Relaxed surfaces of SnCa3I2 (P-3m1)

Miller indices refer to the conventional cell with roughly a = 4.6 Å, c = 10.6 Å. A slab's termination, or an adsorbate's site, needn't be the most stable one. Unless it was free, the lattice is the bulk crystal's, which may come from another functional.

A (0001) slab (3 Ca, 2 I and 1 Sn atoms), relaxed in r2SCAN+rVV10 with the first 2 atoms held:
6
Lattice="4.8224 0 0 -2.4112 4.1763 0 0 0 23.3828" pbc="T T F"
I 0 2.784 10.722
Ca 2.411 1.392 13.264
I 2.411 1.392 7.491
Ca 0 0 9.07
Sn 0 0 14.574
Ca 0 2.784 15.843
